Relaxed structures: Ag on AlAs(001)

The contact is strained to fit the semiconductor's face, in one or more orientations, and the learned potential PET-MAD chose the terminations. DFT then relaxed each cell, with the semiconductor's middle held.

A periodic cell with two interfaces (Ag56Al32As36), relaxed in r2SCAN:
124
Lattice="8.0275 0 0 0 8.0275 0 2.0189 2.013 39.1749" pbc="T T T"
As 0 2.007 0
As 4.014 2.007 0
As 0 6.021 0
As 4.014 6.021 0
Al 2.007 2.007 1.419
Al 6.021 2.007 1.419
Al 2.007 6.021 1.419
Al 6.021 6.021 1.419
As 2.007 4.014 2.838
As 6.021 4.014 2.838
As 2.007 8.028 2.838
As 6.021 8.028 2.838
Al 4.014 4.014 4.257
Al 8.027 4.014 4.257
Al 4.014 8.028 4.257
Al 8.027 8.028 4.257
As 4.014 2.006 5.681
As 8.028 2.006 5.681
As 4.014 6.02 5.681
As 8.027 6.02 5.681
Al 2.007 2.007 7.098
Al 6.021 2.007 7.098
Al 2.007 6.021 7.097
Al 6.021 6.021 7.098
As 2.006 4.013 8.526
As 6.02 4.013 8.525
As 2.006 8.027 8.525
As 6.02 8.027 8.525
Al 4.013 4.013 9.944
Al 8.027 4.012 9.945
Al 4.013 8.026 9.944
Al 8.027 8.026 9.944
As 4.019 2.005 11.37
As 8.033 2.005 11.37
As 4.019 6.019 11.37
As 8.033 6.019 11.37
Ag 2.011 2.012 13.084
Ag 6.025 2.003 13.084
Ag 2.011 6.017 13.084
Ag 6.025 6.027 13.083
Ag 4.023 4.015 13.294
Ag 8.027 4.015 13.295
Ag 4.013 8.028 13.295
Ag 8.037 8.028 13.296
Ag 4.021 2.009 15.325
Ag 8.036 2.009 15.326
Ag 2.014 4.015 15.347
Ag 6.027 4.015 15.35
Ag 4.022 6.022 15.325
Ag 8.035 6.022 15.326
Ag 6.027 8.029 15.348
Ag 2.014 8.028 15.351
Ag 2.016 2.008 17.467
Ag 6.03 2.008 17.467
Ag 4.022 4.015 17.465
Ag 8.037 4.015 17.465
Ag 2.016 6.021 17.467
Ag 6.03 6.022 17.467
Ag 4.023 8.029 17.465
Ag 8.036 8.029 17.465
Ag 4.024 2.008 19.588
Ag 8.038 2.008 19.588
Ag 2.017 4.015 19.588
Ag 6.031 4.015 19.588
Ag 4.024 6.022 19.588
Ag 8.038 6.022 19.588
Ag 2.017 8.029 19.588
Ag 6.031 8.029 19.588
Ag 2.018 2.008 21.71
Ag 6.032 2.008 21.71
Ag 4.025 4.015 21.712
Ag 8.039 4.015 21.712
Ag 2.018 6.022 21.71
Ag 6.032 6.022 21.71
Ag 4.025 8.029 21.712
Ag 8.039 8.028 21.712
Ag 4.029 2.008 23.829
Ag 8.038 2.008 23.826
Ag 4.024 6.022 23.826
Ag 8.042 6.021 23.83
Ag 2.02 4.012 23.852
Ag 6.033 4.017 23.85
Ag 2.019 8.031 23.85
Ag 6.034 8.026 23.851
Ag 4.027 4.021 25.882
Ag 8.039 4.008 25.883
Ag 4.026 8.022 25.882
Ag 8.04 8.036 25.883
Ag 2.027 2.007 26.092
Ag 6.027 2.006 26.092
Ag 2.013 6.02 26.091
Ag 6.04 6.021 26.091
As 2.019 4.014 27.804
As 6.032 4.014 27.804
As 2.019 8.027 27.804
As 6.032 8.027 27.804
Al 4.024 4.019 29.227
Al 8.038 4.019 29.227
Al 4.024 8.032 29.227
Al 8.038 8.032 29.227
As 4.026 2.012 30.649
As 8.04 2.012 30.649
As 4.026 6.025 30.649
As 8.04 6.025 30.649
Al 2.02 2.012 32.077
Al 6.033 2.012 32.077
Al 2.02 6.026 32.077
Al 6.033 6.026 32.077
As 2.019 4.019 33.494
As 6.033 4.019 33.494
As 2.019 8.033 33.494
As 6.033 8.033 33.494
Al 4.026 4.02 34.918
Al 8.04 4.02 34.918
Al 4.026 8.034 34.918
Al 8.04 8.034 34.918
As 4.026 2.013 36.337
As 8.04 2.013 36.337
As 4.026 6.027 36.337
As 8.04 6.027 36.337
Al 2.019 2.013 37.756
Al 6.033 2.013 37.756
Al 2.019 6.027 37.756
Al 6.033 6.027 37.756

A periodic cell with two interfaces (Ag63Al39As40), relaxed in r2SCAN:
142
Lattice="4.0138 8.0275 0 -8.0275 4.0138 0 4.7052 -0.6905 36.3624" pbc="T T T"
As -4.014 2.007 0
As 0 2.007 0
As -4.014 6.021 0
As 0 6.021 0
As -4.014 10.034 0
Al -2.007 2.007 1.419
Al -6.021 6.021 1.419
Al -2.007 6.021 1.419
Al 2.007 6.021 1.419
Al -2.007 10.034 1.419
As -6.021 4.014 2.838
As -2.007 4.014 2.838
As 2.007 4.014 2.838
As -2.007 8.027 2.838
As 2.007 8.027 2.838
Al -4.014 4.014 4.257
Al 0 4.014 4.257
Al -4.014 8.027 4.257
Al 0 8.027 4.257
Al 4.014 8.028 4.257
As -0.017 2.013 5.684
As -4.017 6.021 5.664
As 0.013 6.015 5.684
As -4.007 10.041 5.682
As -0.011 10.03 5.682
Al -2.03 2.014 7.113
Al -6.024 6.05 7.082
Al -2.009 5.993 7.08
Al 2.025 6.017 7.113
Al -2.01 10.037 7.118
As -2.045 4.016 8.545
As 2.036 4.015 8.544
As -5.978 4.059 8.5
As -2.059 7.985 8.494
As 2.004 8.029 8.541
Al -0.005 4.016 9.912
Al -0.073 8.021 9.917
Al 4.075 8.041 9.924
Al -4.031 4.126 10.032
Al -4.005 7.919 10.027
As -0.24 5.994 11.345
As 4.253 5.994 11.29
As -0.245 10.061 11.292
As 0.229 2.046 11.351
As -4.02 6.026 11.661
Al 2.035 6.649 11.876
Al 1.972 9.414 11.892
Ag 1.993 1.428 13.406
Ag -1.996 6.596 13.405
Ag 3.361 4.077 13.538
Ag -3.36 3.956 13.55
Ag 4.76 6.727 13.747
Ag -0.678 2.705 13.807
Ag 0.687 5.306 13.784
Ag -0.728 9.338 13.752
Ag 2.027 8.029 14.053
Ag -4.004 6.021 15.533
Ag 1.42 3.336 15.643
Ag -5.332 3.443 15.619
Ag -1.402 4.706 15.646
Ag -2.685 8.603 15.616
Ag 0.159 0.708 15.683
Ag -2.715 2.111 15.704
Ag 2.719 5.902 15.694
Ag -0.128 7.314 15.675
Ag 2.025 8.014 17.52
Ag -0.636 2.699 17.618
Ag 0.658 5.334 17.639
Ag 4.695 6.66 17.599
Ag -0.688 9.372 17.595
Ag 2.063 1.392 17.659
Ag 3.379 3.983 17.67
Ag -3.348 4.054 17.657
Ag -2.036 6.662 17.666
Ag -1.348 11.371 19.544
Ag 2.66 6.02 19.609
Ag 0.034 7.363 19.605
Ag -2.656 8.693 19.606
Ag 4.015 8.699 19.562
Ag 1.36 9.999 19.553
Ag 1.337 3.368 19.653
Ag -1.315 4.683 19.655
Ag -3.984 6.013 19.668
Ag -3.364 3.952 21.55
Ag 4.72 6.71 21.546
Ag -0.677 9.414 21.546
Ag 2.031 1.277 21.551
Ag -0.681 2.637 21.6
Ag 3.372 4.011 21.604
Ag -1.987 6.716 21.609
Ag 2.049 8.05 21.583
Ag 0.683 5.358 21.69
Ag 1.392 3.191 23.522
Ag -1.431 4.628 23.501
Ag 2.79 6.075 23.519
Ag -0.004 7.512 23.537
Ag 4.011 1.912 23.555
Ag 5.391 4.76 23.566
Ag 4.119 8.671 23.599
Ag 1.276 10.039 23.596
Ag 6.708 7.352 23.685
Ag 0.679 5.342 25.152
Ag 3.401 4.003 25.399
Ag -2.031 6.669 25.4
Ag -0.605 2.62 25.458
Ag 1.983 8.102 25.484
Ag -3.254 4.003 25.665
Ag 4.647 6.682 25.668
Ag 2.132 1.332 25.808
Ag -0.75 9.337 25.801
Al -0.727 5.287 27.297
Al 2.061 5.344 27.317
As 6.713 7.337 27.554
As -1.347 3.066 27.919
As 2.727 3.079 27.86
As -1.344 7.565 27.859
As 2.736 7.552 27.913
Al -3.432 3.322 29.182
Al 4.821 7.337 29.184
Al 0.693 3.259 29.285
Al 4.705 3.323 29.293
Al 0.686 7.397 29.28
As 0.716 1.267 30.7
As 4.704 1.291 30.672
As 0.693 5.33 30.668
As 4.708 5.354 30.672
As 0.668 9.389 30.697
Al 2.698 1.316 32.105
Al -1.315 5.33 32.105
Al 2.698 5.33 32.105
Al 6.712 5.33 32.105
Al 2.698 9.344 32.105
As -1.315 3.323 33.524
As 2.698 3.323 33.524
As -1.315 7.337 33.524
As 2.698 7.337 33.524
As 6.712 7.337 33.524
Al -3.322 3.323 34.943
Al 0.691 3.323 34.943
Al 4.705 3.323 34.943
Al 0.691 7.337 34.943
Al 4.705 7.337 34.943

A periodic cell with two interfaces (Ag72Al40As45), relaxed in r2SCAN:
157
Lattice="4.0138 8.0275 0 -8.0275 4.0138 0 2.19 2.7433 40.0006" pbc="T T T"
As -4.014 2.007 0
As 0 2.007 0
As -4.014 6.021 0
As 0 6.021 0
As -4.014 10.034 0
Al -2.007 2.007 1.419
Al -6.021 6.021 1.419
Al -2.007 6.021 1.419
Al 2.007 6.021 1.419
Al -2.007 10.034 1.419
As -6.021 4.014 2.838
As -2.007 4.014 2.838
As 2.007 4.014 2.838
As -2.007 8.027 2.838
As 2.007 8.027 2.838
Al -4.014 4.014 4.257
Al 0 4.014 4.257
Al -4.014 8.027 4.257
Al 0 8.027 4.257
Al 4.014 8.028 4.257
As 0.023 2.013 5.684
As -4.026 6.031 5.679
As -0.017 6.027 5.655
As -3.995 10.022 5.674
As -0.013 10.038 5.691
Al 1.997 5.97 7.042
Al -1.996 2.038 7.08
Al -6.009 6.009 7.137
Al -2.014 6.112 7.082
Al -2.013 10.048 7.141
As -2.04 4.109 8.447
As 2.055 7.985 8.396
As 1.994 4.018 8.537
As -6.046 4.005 8.592
As -1.999 8.062 8.62
Al -0.076 4.076 9.913
Al 0.154 8 9.918
Al -3.988 4.073 9.957
Al 3.937 7.968 9.982
Al -4.072 8.115 10.059
As -0.746 2.025 11.201
As 0.746 10.05 11.227
As 0.569 6.007 11.331
As -4.495 6.052 11.362
Ag -1.938 6.529 11.441
As -3.833 10.091 11.57
Ag 2.374 4.974 13.409
Ag -6.035 6.125 13.522
Ag 2.857 7.749 13.508
Ag 0.009 8.119 13.469
Ag -2.788 8.489 13.531
Ag -2.339 11.301 13.501
Ag -0.759 2.513 13.703
Ag -0.443 5.306 13.658
Ag -3.241 5.661 13.707
Ag 0.433 10.895 13.66
Ag 0.848 3.73 15.677
Ag -2.001 4.102 15.735
Ag -4.845 4.478 15.691
Ag 1.231 6.531 15.662
Ag -1.612 6.947 15.698
Ag -4.44 7.364 15.661
Ag 4.45 8.905 15.678
Ag 1.627 9.274 15.699
Ag -1.209 9.698 15.68
Ag -4.016 10.131 15.659
Ag -0.788 2.5 17.82
Ag -0.39 5.323 17.819
Ag -3.22 5.721 17.812
Ag -6.013 6.12 17.832
Ag 2.821 7.714 17.85
Ag 0.002 8.117 17.844
Ag -2.814 8.528 17.846
Ag 0.405 10.918 17.823
Ag -2.409 11.325 17.842
Ag 2.41 4.921 17.854
Ag -2.006 4.111 19.937
Ag 0.807 3.705 19.973
Ag -4.814 4.512 19.963
Ag 1.211 6.514 19.994
Ag -1.606 6.914 19.97
Ag -4.412 7.32 19.99
Ag 4.421 8.924 19.98
Ag 1.614 9.325 19.964
Ag -1.207 9.728 19.977
Ag -4.011 10.125 20.008
Ag 2.413 4.91 22.141
Ag -0.405 5.299 22.099
Ag -3.212 5.707 22.108
Ag -6.021 6.109 22.128
Ag 2.813 7.718 22.143
Ag 0.003 8.124 22.11
Ag -2.799 8.522 22.139
Ag 3.209 10.522 22.102
Ag 0.404 10.926 22.093
Ag -2.403 11.334 22.129
Ag 0.776 3.682 24.273
Ag -2.02 4.081 24.266
Ag 1.179 6.507 24.256
Ag -1.595 6.889 24.259
Ag -4.413 7.297 24.257
Ag 4.418 8.929 24.299
Ag 1.596 9.337 24.279
Ag -1.177 9.726 24.297
Ag -3.977 10.137 24.282
Ag -0.809 12.505 24.282
Ag 2.413 4.908 26.307
Ag 2.83 7.744 26.292
Ag -2.828 8.465 26.323
Ag -0.39 5.291 26.367
Ag -3.266 5.669 26.356
Ag -6.044 6.158 26.374
Ag 0.023 8.111 26.45
Ag 3.197 10.521 26.491
Ag 0.414 10.904 26.453
Ag -2.37 11.263 26.528
As -1.815 4.144 28.542
Ag -1.74 6.718 28.456
As -1.781 9.256 28.625
As -1.858 12.907 28.557
As 2.179 5.441 28.795
As 2.172 7.963 28.774
Al 0.163 12.702 29.92
Al 0.127 4.742 30.04
Al 4.238 8.67 30.038
Al 0.147 8.691 30.07
Al -3.776 8.888 30.078
As -3.83 6.742 31.36
As 4.197 10.733 31.427
As 0.094 6.716 31.538
As 0.21 10.748 31.459
As -3.778 10.792 31.604
Al -5.825 6.737 32.839
Al 2.17 6.749 32.916
Al -1.904 6.753 32.915
Al -1.76 10.762 32.949
Al 2.208 10.774 32.884
As -1.833 4.741 34.326
As 2.189 4.721 34.305
As -1.826 8.749 34.343
As 2.185 8.77 34.319
As -1.808 12.794 34.323
Al 0.183 4.75 35.743
Al -3.831 8.764 35.743
Al 0.183 8.764 35.743
Al 4.197 8.764 35.743
Al 0.183 12.778 35.743
As -3.831 6.757 37.162
As 0.183 6.757 37.162
As -3.831 10.771 37.162
As 0.183 10.771 37.162
As 4.197 10.771 37.162
Al -5.838 6.757 38.581
Al -1.824 6.757 38.581
Al 2.19 6.757 38.581
Al -1.824 10.771 38.581
Al 2.19 10.771 38.581

A periodic cell with two interfaces (Ag36Al20As21), relaxed in r2SCAN:
77
Lattice="4.0138 4.0138 0 -8.0275 4.0138 0 -4.0217 -0.0326 32.6098" pbc="T T T"
As -4.014 2.007 0
As 0 2.007 0
As -4.014 6.021 0
Al -2.007 2.007 1.419
Al -6.021 6.021 1.419
Al -2.007 6.021 1.419
As -6.021 4.014 2.838
As -2.007 4.014 2.838
As 2.007 4.014 2.838
Al -8.028 4.014 4.257
Al -4.014 4.014 4.257
Al 0 4.014 4.257
As -3.958 1.996 5.681
As 0.001 2.006 5.67
As -4.068 6.031 5.683
Al -2.006 6.019 6.995
Al -1.954 1.896 7.157
Al -6.073 6.126 7.159
As -6.14 4.011 8.395
As -1.885 4.011 8.392
As 2.011 4.012 8.778
Al -4.011 4.009 9.497
Ag -7.809 3.634 10.35
Ag -0.218 4.339 10.35
Ag -2.358 2.396 10.705
Ag -5.679 5.585 10.718
Ag -4.996 2.952 11.839
Ag -3.038 5.024 11.845
Ag -0.006 1.983 12.123
Ag 2.003 3.99 12.091
Ag -7.482 3.448 13.322
Ag -0.556 4.524 13.324
Ag -2.543 2.496 13.497
Ag -5.498 5.479 13.504
Ag -0.01 1.975 14.906
Ag -5.038 2.983 14.852
Ag 1.997 3.984 14.889
Ag -3.006 4.983 14.854
Ag -7.523 3.459 16.247
Ag -0.525 4.503 16.248
Ag -2.534 2.48 16.348
Ag -5.515 5.482 16.351
Ag -10.046 3.98 17.718
Ag -8.039 5.987 17.696
Ag -5.034 2.991 17.758
Ag -3.016 4.968 17.759
Ag -7.53 3.458 19.102
Ag -0.52 4.502 19.103
Ag -2.555 2.532 19.289
Ag -5.494 5.427 19.289
Ag -10.045 3.979 20.512
Ag -8.038 5.987 20.477
Ag -4.988 2.954 20.758
Ag -3.061 5.004 20.759
Ag -7.622 3.634 21.88
Ag -0.427 4.324 21.88
Ag -2.364 2.185 22.256
Ag -5.685 5.774 22.254
Al -6.029 1.974 23.088
As -10.042 3.98 23.849
As -2.003 3.858 24.209
As -6.042 4.103 24.21
Al 0.1 3.929 25.462
Al -8.144 4.032 25.462
Al -4.022 3.981 25.6
As -4.012 1.924 26.927
As -8.036 5.988 26.946
As -4.031 6.037 26.927
Al -6.029 1.974 28.353
Al -2.015 1.974 28.353
Al -6.029 5.988 28.353
As -10.042 3.981 29.772
As -6.029 3.981 29.772
As -2.015 3.981 29.772
Al -8.035 3.981 31.191
Al -4.022 3.981 31.191
Al -0.008 3.981 31.191
